Relaxed structures from a DFT study of the reaction O-H* + AlMe2(OiPr) → O-AlMe(OiPr)* + CH4 (first ligand exchange) on hydroxylated monoclinic HfO2(-111), with 2.3 terminal OH and 2.3 bridging OH per nm²

They can include metastable forms, forms that only their symmetry keeps from distorting, and reference structures, such as a clean host or a free molecule. Many lattices were held, and may come from another functional. Learned potentials proposed many of the starting structures, and made any amorphous part.

A slab (1 Al, 5 C, 25 H, 36 Hf and 79 O atoms), relaxed in r2SCAN+rVV10 with the first 45 atoms held:
146
Lattice="11.8704 0 0 -4.9449 11.0328 0 0 0 27.5" pbc="T T F"
H 5.751 0.775 6.004
H 0.148 4.439 6
H 6.411 8.122 6.001
O 6.536 0.742 6.556
O 0.933 4.409 6.553
O 7.196 8.091 6.554
H 7.313 2.317 6.789
H 1.708 5.995 6.787
H -3.897 9.674 6.787
O 7.827 3.063 7.194
O 2.221 6.74 7.193
O -3.384 10.418 7.194
O 10.59 0.437 7.717
O 4.985 4.115 7.717
O -0.62 7.793 7.717
O 4.18 0.523 7.891
O -1.425 4.201 7.891
O 4.84 7.878 7.891
O 1.743 1.992 8.309
Hf 9.5 2.307 8.263
O 8.008 5.67 8.308
Hf 3.895 5.984 8.263
O 2.403 9.348 8.307
Hf -1.71 9.662 8.263
Hf 6.26 0.164 8.485
O 8.253 0.694 8.528
Hf 3.756 2.563 8.468
Hf 0.655 3.841 8.484
O 2.648 4.372 8.528
Hf -1.849 6.241 8.467
Hf 6.92 7.519 8.484
O -2.957 8.05 8.527
Hf 4.416 9.918 8.467
Hf 0.508 0.409 8.787
Hf 6.774 4.087 8.787
Hf 1.168 7.764 8.787
O 5.817 2.116 9.188
O 0.213 5.793 9.187
O 6.478 9.47 9.187
O -0.556 2.245 9.378
O 5.71 5.923 9.378
O 0.104 9.6 9.378
O 8.502 3.201 9.728
O 2.897 6.879 9.728
O -2.708 10.556 9.728
O 3.698 2.761 10.43
O -1.908 6.449 10.439
O 4.366 10.121 10.434
O 6.607 0.147 10.788
O 1.002 3.831 10.782
O 7.284 7.514 10.799
O 0.21 0.292 10.941
O 6.472 3.978 10.934
O 0.861 7.659 10.945
Hf 5.494 1.978 11.287
Hf -0.125 5.667 11.313
Hf 6.153 9.332 11.285
Hf -0.267 2.28 11.536
Hf 5.999 5.962 11.535
O 4.223 0.414 11.612
O -1.384 4.084 11.608
O 4.885 7.772 11.599
Hf 0.382 9.637 11.592
O 9.626 1.673 11.672
Hf 8.512 3.484 11.748
O 4.022 5.369 11.671
Hf 2.901 7.181 11.745
O -1.598 9.037 11.695
Hf -2.684 10.86 11.748
Hf 8.355 0.116 11.978
Hf 2.754 3.806 11.963
Hf -2.823 7.445 12.012
O 1.77 1.8 12.34
O 8.032 5.463 12.35
O 2.425 9.164 12.343
O 7.229 1.945 12.498
O 1.632 5.637 12.495
O -3.974 9.31 12.538
O 4.552 3.014 12.824
O 5.212 10.337 12.847
O -1.073 6.652 12.879
O -0.281 2.535 13.565
O 5.998 6.249 13.566
O 0.345 9.875 13.624
O 8.797 3.495 13.899
O 3.209 7.205 13.897
O -2.389 10.91 13.938
O 2.422 3.685 14.043
O -3.19 7.321 14.122
O 3.095 11.028 14.07
Hf 1.47 1.708 14.49
Hf 7.738 5.34 14.482
Hf 2.102 9.043 14.485
Hf -3.631 9.326 14.683
O 5.589 1.423 14.783
Hf 7.584 1.928 14.797
Hf 4.491 3.25 14.78
O -0.011 5.052 14.761
Hf 1.98 5.614 14.771
O 6.277 8.768 14.842
Hf 5.136 10.575 14.804
Hf -1.123 6.847 14.931
O 0.24 0.104 14.987
Hf -1.267 3.45 15.035
O 6.506 3.782 14.978
Hf 4.99 7.154 15.02
O 0.907 7.438 14.965
Hf -0.614 10.898 15.186
O 9.664 1.56 15.412
O 4.062 5.274 15.393
O -1.621 8.906 15.409
O 3.25 1.764 15.528
O 3.928 9.015 15.549
O 9.494 5.259 15.559
O 0.42 2.707 16.09
O 6.67 6.351 16.102
O 1.203 10.082 16.053
H 0.943 3.467 16.476
H 7.239 7.02 16.517
H 1.707 10.814 16.491
O 7.335 1.386 16.749
O 1.734 4.961 16.693
O -3.655 8.839 16.766
H -0.205 6.277 16.953
H 2.533 4.921 17.227
O -1.231 10.544 17.187
H 8.145 1.369 17.268
Al -1.881 8.807 17.38
H 7.548 9.084 17.412
H 4.851 1.18 17.541
C -0.835 7.019 17.473
H 2.45 1.707 17.958
C 4.224 0.491 18.13
H -0.063 7.493 18.102
H -1.448 6.415 18.151
C 3.082 1.279 18.739
H 0.934 10.25 18.675
C 0.181 10.874 19.161
C -2.428 8.711 19.304
H 2.472 0.639 19.379
H 3.479 2.093 19.354
H -3.156 7.891 19.406
H 5.642 0.619 19.731
H -2.921 9.605 19.705
H -0.395 10.261 19.855
H -1.622 8.461 20.003

A slab (1 Al, 5 C, 25 H, 36 Hf and 79 O atoms), relaxed in r2SCAN+rVV10 with the first 45 atoms held:
146
Lattice="11.8704 0 0 -4.9449 11.0328 0 0 0 27.5" pbc="T T F"
H 5.751 0.775 6.004
H 0.148 4.439 6
H 6.411 8.122 6.001
O 6.536 0.742 6.556
O 0.933 4.409 6.553
O 7.196 8.091 6.554
H 7.313 2.317 6.789
H 1.708 5.995 6.787
H -3.897 9.674 6.787
O 7.827 3.063 7.194
O 2.221 6.74 7.193
O -3.384 10.418 7.194
O 10.59 0.437 7.717
O 4.985 4.115 7.717
O -0.62 7.793 7.717
O 4.18 0.523 7.891
O -1.425 4.201 7.891
O 4.84 7.878 7.891
O 1.743 1.992 8.309
Hf 9.5 2.307 8.263
O 8.008 5.67 8.308
Hf 3.895 5.984 8.263
O 2.403 9.348 8.307
Hf -1.71 9.662 8.263
Hf 6.26 0.164 8.485
O 8.253 0.694 8.528
Hf 3.756 2.563 8.468
Hf 0.655 3.841 8.484
O 2.648 4.372 8.528
Hf -1.849 6.241 8.467
Hf 6.92 7.519 8.484
O -2.957 8.05 8.527
Hf 4.416 9.918 8.467
Hf 0.508 0.409 8.787
Hf 6.774 4.087 8.787
Hf 1.168 7.764 8.787
O 5.817 2.116 9.188
O 0.213 5.793 9.187
O 6.478 9.47 9.187
O -0.556 2.245 9.378
O 5.71 5.923 9.378
O 0.104 9.6 9.378
O 8.502 3.201 9.728
O 2.897 6.879 9.728
O -2.708 10.556 9.728
O 3.699 2.753 10.433
O -1.909 6.443 10.431
O 4.358 10.125 10.436
O 6.608 0.15 10.793
O 1.009 3.817 10.777
O 7.27 7.504 10.783
O 0.207 0.298 10.937
O 6.475 3.977 10.936
O 0.866 7.66 10.941
Hf 5.495 1.975 11.29
Hf -0.109 5.651 11.279
Hf 6.146 9.338 11.294
Hf -0.269 2.272 11.538
Hf 5.995 5.958 11.54
O 4.226 0.412 11.635
O -1.379 4.087 11.605
O 4.885 7.769 11.615
Hf 0.388 9.639 11.59
O 9.623 1.683 11.678
Hf 8.512 3.495 11.748
O 4.019 5.364 11.666
Hf 2.901 7.179 11.747
O -1.587 9.034 11.683
Hf -2.69 10.841 11.757
Hf 8.358 0.118 11.99
Hf 2.759 3.8 11.967
Hf -2.854 7.473 11.98
O 1.779 1.78 12.359
O 8.034 5.477 12.351
O 2.424 9.159 12.356
O 7.234 1.951 12.512
O 1.63 5.632 12.484
O -3.975 9.309 12.489
O 4.564 3.02 12.827
O -1.057 6.668 12.818
O 5.198 10.356 12.85
O -0.27 2.538 13.562
O 5.988 6.211 13.577
O 0.35 9.872 13.628
O 8.8 3.532 13.908
O 3.202 7.187 13.9
O 2.433 3.683 14.044
O -2.386 10.853 13.991
O -3.165 7.34 14.083
O 3.086 11.024 14.089
Hf 1.472 1.684 14.492
Hf 7.743 5.369 14.496
Hf 2.099 9.035 14.499
O 0.009 5.035 14.711
O 6.238 8.757 14.733
O 5.593 1.423 14.79
Hf 7.593 1.941 14.801
Hf 4.501 3.259 14.782
Hf 1.999 5.598 14.786
Hf -1.078 6.812 14.772
Hf -3.682 9.293 14.792
Hf 5.124 10.572 14.822
O 0.212 0.112 14.949
Hf -1.262 3.451 15.022
O 6.52 3.793 15.004
Hf 4.988 7.152 15.026
O 0.917 7.411 15
Hf -0.598 10.909 15.177
O 9.655 1.587 15.383
O 4.061 5.266 15.419
O 3.259 1.773 15.52
O -1.454 8.793 15.452
O 3.914 8.992 15.549
O -2.33 5.313 15.56
O 0.414 2.698 16.092
O 6.701 6.423 16.095
O 1.175 10.074 16.079
H 0.935 3.459 16.48
H 7.225 7.139 16.518
H 1.684 10.808 16.509
O 7.34 1.369 16.747
O 1.699 4.968 16.706
O -3.692 8.879 16.729
Al -2.005 8.923 17.175
O -1.403 10.631 17.172
H 8.149 1.338 17.268
H 2.485 4.938 17.26
H 10.644 0.557 17.426
H 6.293 9.906 17.593
H 3.748 1.521 17.835
H 4.535 10.253 17.761
C 5.546 10.631 17.931
H 1.365 0.888 17.971
H -1.405 6.6 18.082
C 3.479 0.549 18.261
C -1.226 7.634 18.405
H -0.141 7.765 18.484
C 2.054 0.613 18.773
H 5.493 0.108 18.893
H 5.682 10.792 19.001
H -3.202 10.676 19.18
C 4.49 0.161 19.322
H -1.64 7.702 19.417
H 1.97 1.354 19.573
H -0.701 10.22 19.758
H 4.495 0.904 20.124

A slab (1 Al, 5 C, 25 H, 36 Hf and 79 O atoms), relaxed in r2SCAN+rVV10 with the first 45 atoms held:
146
Lattice="11.8704 0 0 -4.9449 11.0328 0 0 0 27.5" pbc="T T F"
H 5.751 0.775 6.004
H 0.148 4.439 6
H 6.411 8.122 6.001
O 6.536 0.742 6.556
O 0.933 4.409 6.553
O 7.196 8.091 6.554
H 7.313 2.317 6.789
H 1.708 5.995 6.787
H -3.897 9.674 6.787
O 7.827 3.063 7.194
O 2.221 6.74 7.193
O -3.384 10.418 7.194
O 10.59 0.437 7.717
O 4.985 4.115 7.717
O -0.62 7.793 7.717
O 4.18 0.523 7.891
O -1.425 4.201 7.891
O 4.84 7.878 7.891
O 1.743 1.992 8.309
Hf 9.5 2.307 8.263
O 8.008 5.67 8.308
Hf 3.895 5.984 8.263
O 2.403 9.348 8.307
Hf -1.71 9.662 8.263
Hf 6.26 0.164 8.485
O 8.253 0.694 8.528
Hf 3.756 2.563 8.468
Hf 0.655 3.841 8.484
O 2.648 4.372 8.528
Hf -1.849 6.241 8.467
Hf 6.92 7.519 8.484
O -2.957 8.05 8.527
Hf 4.416 9.918 8.467
Hf 0.508 0.409 8.787
Hf 6.774 4.087 8.787
Hf 1.168 7.764 8.787
O 5.817 2.115 9.188
O 0.213 5.793 9.187
O 6.478 9.47 9.187
O -0.555 2.245 9.378
O 5.71 5.923 9.378
O 0.105 9.6 9.378
O 8.502 3.201 9.728
O 2.897 6.879 9.728
O -2.708 10.556 9.728
O 3.699 2.767 10.43
O -1.905 6.449 10.438
O 4.368 10.125 10.435
O 6.61 0.148 10.789
O 1.003 3.834 10.779
O 7.281 7.515 10.794
O 0.209 0.294 10.942
O 6.469 3.975 10.934
O 0.86 7.658 10.946
Hf 5.494 1.978 11.288
Hf -0.116 5.661 11.3
Hf 6.152 9.334 11.286
Hf -0.267 2.281 11.538
Hf 5.996 5.959 11.536
O 4.221 0.414 11.598
O -1.384 4.087 11.606
O 4.885 7.77 11.597
Hf 0.383 9.64 11.593
O 9.628 1.672 11.679
Hf 8.512 3.482 11.749
O 4.023 5.367 11.675
Hf 2.901 7.179 11.748
O -1.598 9.038 11.699
Hf -2.685 10.865 11.75
Hf 8.355 0.114 11.983
Hf 2.754 3.805 11.97
Hf -2.839 7.453 11.997
O 1.767 1.808 12.337
O 8.029 5.46 12.342
O 2.432 9.16 12.34
O 7.23 1.944 12.501
O 1.629 5.636 12.495
O -3.973 9.312 12.535
O 4.549 3.007 12.828
O -1.075 6.656 12.865
O 5.214 10.327 12.852
O -0.28 2.546 13.567
O 5.998 6.251 13.569
O 0.37 9.903 13.617
O 8.797 3.501 13.906
O 3.209 7.205 13.903
O -2.388 10.93 13.931
O 2.424 3.689 14.051
O -3.217 7.308 14.097
O 3.099 11.025 14.074
Hf 1.471 1.71 14.494
Hf 7.737 5.338 14.48
Hf 2.109 9.049 14.484
Hf -3.589 9.317 14.686
O 5.584 1.408 14.8
Hf 7.578 1.922 14.802
Hf 4.491 3.238 14.787
O -0.01 5.061 14.764
Hf 1.98 5.614 14.791
Hf 5.153 10.574 14.808
Hf -1.121 6.868 14.853
O 6.297 8.764 14.893
O 0.25 0.104 14.98
Hf -1.264 3.458 15.037
O 6.505 3.775 14.98
Hf 4.994 7.154 15.027
O 0.903 7.443 14.962
Hf -0.631 10.86 15.205
O -1.595 8.889 15.27
O 9.669 1.561 15.41
O 4.065 5.273 15.403
O 3.246 1.757 15.535
O 3.931 9.016 15.548
O -2.368 5.289 15.554
O 0.417 2.713 16.096
O 6.673 6.337 16.11
O 1.187 10.065 16.068
H 0.935 3.474 16.486
H 7.238 6.994 16.545
H 1.698 10.8 16.492
O 1.724 4.986 16.713
O 7.347 1.369 16.753
O -3.637 8.964 16.811
H 2.524 4.94 17.246
H -0.08 7.582 17.166
O -1.293 10.603 17.246
H 8.167 1.343 17.255
H -1.569 6.58 17.348
H 7.444 9.237 17.29
H 4.947 1.155 17.47
C -1.004 7.441 17.745
Al -2.108 9.077 17.856
H 2.611 1.884 17.997
C 4.297 0.547 18.117
H 0.936 10.198 18.616
H -0.666 7.078 18.724
C 3.264 1.452 18.758
C 0.247 10.878 19.122
H 3.768 2.263 19.293
H 2.656 0.897 19.475
C -3.006 9.338 19.6
H -3.769 10.129 19.594
H 5.778 0.587 19.671
H -3.534 8.405 19.848
H -0.345 10.311 19.845
H -2.36 9.545 20.46

A slab (1 Al, 5 C, 25 H, 36 Hf and 79 O atoms), relaxed in r2SCAN+rVV10 with the first 45 atoms held:
146
Lattice="11.8704 0 0 -4.9449 11.0328 0 0 0 27.5" pbc="T T F"
H 5.751 0.775 6.004
H 0.148 4.439 6
H 6.411 8.122 6.001
O 6.536 0.742 6.556
O 0.933 4.409 6.553
O 7.196 8.091 6.554
H 7.313 2.317 6.789
H 1.708 5.995 6.787
H -3.897 9.674 6.787
O 7.827 3.063 7.194
O 2.221 6.74 7.193
O -3.384 10.418 7.194
O 10.59 0.437 7.717
O 4.985 4.115 7.717
O -0.62 7.793 7.717
O 4.18 0.523 7.891
O -1.425 4.201 7.891
O 4.84 7.878 7.891
O 1.743 1.992 8.309
Hf 9.5 2.307 8.263
O 8.008 5.67 8.308
Hf 3.895 5.984 8.263
O 2.403 9.348 8.307
Hf -1.71 9.662 8.263
Hf 6.26 0.164 8.485
O 8.253 0.694 8.528
Hf 3.756 2.563 8.468
Hf 0.655 3.841 8.484
O 2.648 4.372 8.528
Hf -1.849 6.241 8.467
Hf 6.92 7.519 8.484
O -2.957 8.05 8.527
Hf 4.416 9.918 8.467
Hf 0.508 0.409 8.787
Hf 6.774 4.087 8.787
Hf 1.168 7.764 8.787
O 5.817 2.115 9.188
O 0.213 5.793 9.187
O 6.478 9.47 9.187
O -0.555 2.245 9.378
O 5.71 5.923 9.378
O 0.105 9.6 9.378
O 8.502 3.201 9.728
O 2.897 6.879 9.728
O -2.708 10.556 9.728
O 3.699 2.773 10.432
O -1.906 6.445 10.435
O 4.37 10.129 10.435
O 6.61 0.151 10.789
O 1.006 3.83 10.78
O 7.28 7.515 10.791
O 0.211 0.294 10.943
O 6.468 3.975 10.934
O 0.86 7.659 10.946
Hf 5.491 1.98 11.289
Hf -0.112 5.658 11.295
Hf 6.151 9.334 11.287
Hf -0.266 2.28 11.539
Hf 5.995 5.96 11.537
O 4.22 0.414 11.594
O -1.381 4.084 11.607
O 4.884 7.77 11.59
Hf 0.384 9.641 11.591
O 9.63 1.672 11.68
Hf 8.512 3.482 11.747
O 4.024 5.367 11.685
Hf 2.9 7.179 11.749
O -1.597 9.035 11.699
Hf -2.684 10.862 11.749
Hf 8.356 0.115 11.982
Hf 2.752 3.806 11.982
Hf -2.841 7.453 11.99
O 1.771 1.805 12.341
O 8.03 5.459 12.339
O 2.434 9.163 12.336
O 7.231 1.947 12.502
O 1.629 5.636 12.493
O -3.974 9.311 12.536
O 4.541 3 12.834
O -1.077 6.648 12.853
O 5.217 10.325 12.855
O -0.274 2.541 13.572
O 6.013 6.275 13.565
O 0.373 9.911 13.614
O 8.807 3.503 13.904
O 3.213 7.216 13.906
O -2.384 10.921 13.93
O 2.409 3.685 14.073
O -3.208 7.31 14.09
O 3.105 11.029 14.074
Hf 1.483 1.7 14.489
Hf 7.738 5.34 14.477
Hf 2.115 9.053 14.478
Hf -3.587 9.312 14.69
O 5.592 1.404 14.808
Hf 7.583 1.922 14.804
Hf 4.492 3.235 14.793
O -0.007 5.061 14.785
Hf 2.001 5.628 14.809
Hf -1.118 6.868 14.83
Hf 5.159 10.573 14.812
O 0.896 7.451 14.921
O 6.303 8.765 14.903
O 0.258 0.102 14.99
Hf -1.265 3.462 15.029
O 6.512 3.773 14.968
Hf 4.997 7.151 15.033
Hf -0.623 10.859 15.206
O 4.086 5.252 15.338
O -1.59 8.882 15.286
O 9.678 1.565 15.416
O 3.248 1.744 15.537
O 3.937 9.019 15.546
O -2.368 5.294 15.555
O 0.43 2.714 16.112
O 6.677 6.33 16.108
O 1.194 10.058 16.068
H 0.968 3.427 16.515
H 7.243 6.981 16.549
H 1.704 10.794 16.494
O 7.354 1.364 16.754
O 1.833 5.29 16.782
O -3.614 8.917 16.814
H 0.021 7.626 17.152
O -1.276 10.581 17.245
H 8.173 1.34 17.257
H 1.063 5.617 17.26
H -1.417 6.534 17.332
H 7.475 9.171 17.317
H 4.918 1.168 17.48
C -0.892 7.422 17.728
Al -2.059 9.03 17.823
H 2.567 1.825 18.017
C 4.289 0.536 18.125
H 0.968 10.229 18.612
H -0.562 7.103 18.725
C 3.229 1.402 18.773
C 0.262 10.887 19.122
H 3.706 2.224 19.315
H 2.638 0.82 19.484
C -2.916 9.217 19.596
H -3.694 9.99 19.644
H 5.774 0.611 19.671
H -3.418 8.265 19.825
H -0.311 10.302 19.846
H -2.248 9.404 20.442

A slab (1 Al, 5 C, 25 H, 36 Hf and 79 O atoms), relaxed in r2SCAN+rVV10 with the first 45 atoms held:
146
Lattice="11.8704 0 0 -4.9449 11.0328 0 0 0 27.5" pbc="T T F"
H 5.751 0.775 6.004
H 0.148 4.439 6
H 6.411 8.122 6.001
O 6.536 0.742 6.556
O 0.933 4.409 6.553
O 7.196 8.091 6.554
H 7.313 2.317 6.789
H 1.708 5.995 6.787
H -3.897 9.674 6.787
O 7.827 3.063 7.194
O 2.221 6.74 7.193
O -3.384 10.418 7.194
O 10.59 0.437 7.717
O 4.985 4.115 7.717
O -0.62 7.793 7.717
O 4.18 0.523 7.891
O -1.425 4.201 7.891
O 4.84 7.878 7.891
O 1.743 1.992 8.309
Hf 9.5 2.307 8.263
O 8.008 5.67 8.308
Hf 3.895 5.984 8.263
O 2.403 9.348 8.307
Hf -1.71 9.662 8.263
Hf 6.26 0.164 8.485
O 8.253 0.694 8.528
Hf 3.756 2.563 8.468
Hf 0.655 3.841 8.484
O 2.648 4.372 8.528
Hf -1.849 6.241 8.467
Hf 6.92 7.519 8.484
O -2.957 8.05 8.527
Hf 4.416 9.918 8.467
Hf 0.508 0.409 8.787
Hf 6.774 4.087 8.787
Hf 1.168 7.764 8.787
O 5.817 2.115 9.188
O 0.213 5.793 9.187
O 6.478 9.47 9.187
O -0.555 2.245 9.378
O 5.71 5.923 9.378
O 0.105 9.6 9.378
O 8.502 3.201 9.728
O 2.897 6.879 9.728
O -2.708 10.556 9.728
O 3.699 2.771 10.434
O -1.903 6.438 10.434
O 4.361 10.117 10.435
O 6.608 0.151 10.783
O 1.009 3.83 10.785
O 7.272 7.52 10.793
O 0.205 0.289 10.937
O 6.467 3.981 10.945
O 0.864 7.652 10.936
Hf 5.492 1.986 11.294
Hf -0.106 5.652 11.29
Hf 6.146 9.334 11.289
Hf -0.27 2.278 11.542
Hf 0.385 9.632 11.54
O 4.221 0.411 11.599
O -1.376 4.09 11.618
Hf 5.995 5.966 11.59
O 4.88 7.773 11.607
O 9.624 1.682 11.669
O 4.023 5.364 11.702
O -1.6 9.035 11.674
Hf -2.693 10.859 11.739
Hf 8.509 3.501 11.753
Hf 2.912 7.178 11.756
Hf 8.357 0.123 11.974
Hf 2.759 3.79 11.989
Hf -2.85 7.452 11.977
O 1.76 1.793 12.338
O 8.04 5.478 12.339
O 2.414 9.158 12.343
O 7.236 1.955 12.493
O 1.639 5.633 12.504
O -3.982 9.305 12.542
O 4.531 2.982 12.845
O -1.052 6.683 12.834
O 5.219 10.357 12.846
O -0.294 2.507 13.575
O 6.02 6.28 13.607
O 0.348 9.876 13.576
O 8.804 3.528 13.915
O 3.19 7.244 13.945
O -2.409 10.887 13.892
O 3.076 11.03 14.049
O 2.384 3.625 14.072
O -3.167 7.336 14.08
Hf 1.465 1.69 14.501
Hf 7.701 5.366 14.516
Hf 2.11 9.053 14.49
O 5.593 1.372 14.741
O -0.015 5.068 14.714
Hf -3.619 9.3 14.692
Hf 7.585 1.925 14.779
Hf 4.48 3.201 14.819
Hf 1.994 5.608 14.76
Hf -1.109 6.874 14.797
Hf 5.15 10.591 14.805
O 6.503 3.743 14.947
O 6.269 8.763 14.854
O 0.265 0.08 15.037
Hf -1.266 3.476 15.027
O 0.886 7.453 15.002
Hf -0.61 10.832 15.046
O 4.048 5.206 15.22
Hf 4.959 7.191 15.164
O 9.661 1.57 15.401
O -1.62 8.946 15.44
O 3.895 9.101 15.525
O 3.248 1.637 15.569
O -2.335 5.342 15.573
O 0.416 2.725 16.089
O 6.717 6.264 16.122
O 1.061 10.067 16.099
H 0.942 3.472 16.482
H 1.585 10.822 16.488
O 7.32 1.31 16.709
O 1.746 5.034 16.697
H 7.498 7.625 16.653
O 7.992 8.5 16.761
H 8.125 1.258 17.234
H 2.567 4.985 17.2
H -3.04 8.312 17.201
O 4.661 7.032 17.295
H 4.277 3.807 17.391
H 5.94 3.19 17.543
H 2.877 8 17.625
Al 5.974 5.797 17.716
H 4.77 9.617 17.847
C 5.245 3.964 17.897
C 3.776 7.735 18.196
C 4.45 9.001 18.69
H 5.045 3.709 18.946
H 2.879 5.925 19.001
H 8.168 5.916 19.02
C 7.175 6.365 19.167
H 7.328 7.448 19.235
C 3.389 6.826 19.348
H 5.327 8.756 19.295
H 3.757 9.586 19.301
H 4.274 6.534 19.923
H 2.709 7.352 20.024
H 6.842 6.029 20.156

A slab (1 Al, 5 C, 25 H, 36 Hf and 79 O atoms), relaxed in r2SCAN+rVV10 with the first 45 atoms held:
146
Lattice="11.8704 0 0 -4.9449 11.0328 0 0 0 27.5" pbc="T T F"
H 5.751 0.775 6.004
H 0.148 4.439 6
H 6.411 8.122 6.001
O 6.536 0.742 6.556
O 0.933 4.409 6.553
O 7.196 8.091 6.554
H 7.313 2.317 6.789
H 1.708 5.995 6.787
H -3.897 9.674 6.787
O 7.827 3.063 7.194
O 2.221 6.74 7.193
O -3.384 10.418 7.194
O 10.59 0.437 7.717
O 4.985 4.115 7.717
O -0.62 7.793 7.717
O 4.18 0.523 7.891
O -1.425 4.201 7.891
O 4.84 7.878 7.891
O 1.743 1.992 8.309
Hf 9.5 2.307 8.263
O 8.008 5.67 8.308
Hf 3.895 5.984 8.263
O 2.403 9.348 8.307
Hf -1.71 9.662 8.263
Hf 6.26 0.164 8.485
O 8.253 0.694 8.528
Hf 3.756 2.563 8.468
Hf 0.655 3.841 8.484
O 2.648 4.372 8.528
Hf -1.849 6.241 8.467
Hf 6.92 7.519 8.484
O -2.957 8.05 8.527
Hf 4.416 9.918 8.467
Hf 0.508 0.409 8.787
Hf 6.774 4.087 8.787
Hf 1.168 7.764 8.787
O 5.817 2.116 9.188
O 0.213 5.793 9.187
O 6.478 9.47 9.187
O -0.556 2.245 9.378
O 5.71 5.923 9.378
O 0.104 9.6 9.378
O 8.502 3.201 9.728
O 2.897 6.879 9.728
O -2.708 10.556 9.728
O 3.7 2.769 10.431
O -1.905 6.453 10.439
O 4.369 10.127 10.435
O 6.611 0.148 10.789
O 1.003 3.835 10.778
O 7.282 7.514 10.792
O 0.209 0.293 10.944
O 6.471 3.976 10.933
O 0.86 7.658 10.947
Hf 5.494 1.977 11.288
Hf -0.119 5.662 11.301
Hf 6.154 9.332 11.286
Hf -0.267 2.282 11.536
Hf 5.996 5.961 11.532
O 4.22 0.415 11.597
O -1.386 4.087 11.602
O 4.884 7.77 11.591
Hf 0.384 9.641 11.593
O 9.629 1.671 11.685
Hf 8.511 3.482 11.747
O 4.024 5.368 11.678
Hf 2.9 7.178 11.747
O -1.595 9.038 11.7
Hf -2.687 10.862 11.753
Hf 8.356 0.112 11.984
Hf 2.753 3.806 11.969
Hf -2.838 7.456 12
O 1.768 1.809 12.336
O 8.031 5.462 12.341
O 2.435 9.158 12.341
O 7.229 1.946 12.503
O 1.627 5.635 12.495
O -3.972 9.306 12.535
O 4.556 3.012 12.828
O -1.078 6.654 12.87
O 5.21 10.315 12.855
O -0.277 2.557 13.562
O 6.01 6.268 13.562
O 0.38 9.915 13.613
O 8.785 3.509 13.906
O 3.208 7.196 13.904
O -2.387 10.931 13.933
O 2.429 3.691 14.051
O -3.219 7.304 14.108
O 3.101 11.029 14.075
Hf 1.469 1.709 14.489
Hf 7.747 5.35 14.474
Hf 2.108 9.051 14.483
Hf -3.587 9.313 14.706
O 5.586 1.413 14.801
Hf 7.58 1.923 14.803
Hf 4.49 3.232 14.785
O -0.009 5.063 14.768
Hf 1.977 5.612 14.795
Hf 5.156 10.573 14.809
O 0.241 0.108 14.943
Hf -1.121 6.871 14.861
O 6.305 8.751 14.913
Hf -1.264 3.46 15.035
O 6.509 3.783 15.028
Hf 4.988 7.161 15.012
O 0.906 7.444 14.963
O -1.573 8.895 15.246
Hf -0.632 10.86 15.206
O 9.669 1.563 15.404
O 4.063 5.269 15.423
O 3.246 1.758 15.534
O 3.928 9.019 15.544
O -2.366 5.28 15.556
O 0.413 2.71 16.093
O 6.61 6.3 16.132
O 1.19 10.068 16.067
H 0.93 3.469 16.486
H 1.701 10.801 16.494
O 1.716 4.982 16.717
H 6.339 5.552 16.679
O 7.354 1.378 16.759
O -3.596 9.038 16.804
H 8.181 1.34 17.25
H 2.515 4.931 17.249
H -0.088 7.611 17.167
H 7.428 8.906 17.239
H -1.593 6.623 17.342
O -1.282 10.609 17.253
H 4.961 1.161 17.463
C -1.007 7.466 17.752
Al -2.116 9.1 17.89
H 2.631 1.901 17.985
C 4.31 0.557 18.115
H 0.943 10.206 18.625
C 3.278 1.467 18.75
H -0.665 7.075 18.718
C 0.261 10.896 19.125
H 3.781 2.275 19.29
H 2.663 0.914 19.463
C -2.985 9.34 19.647
H 5.799 0.608 19.662
H -3.721 10.153 19.669
H -3.54 8.417 19.871
H -0.332 10.342 19.857
H -2.321 9.494 20.504
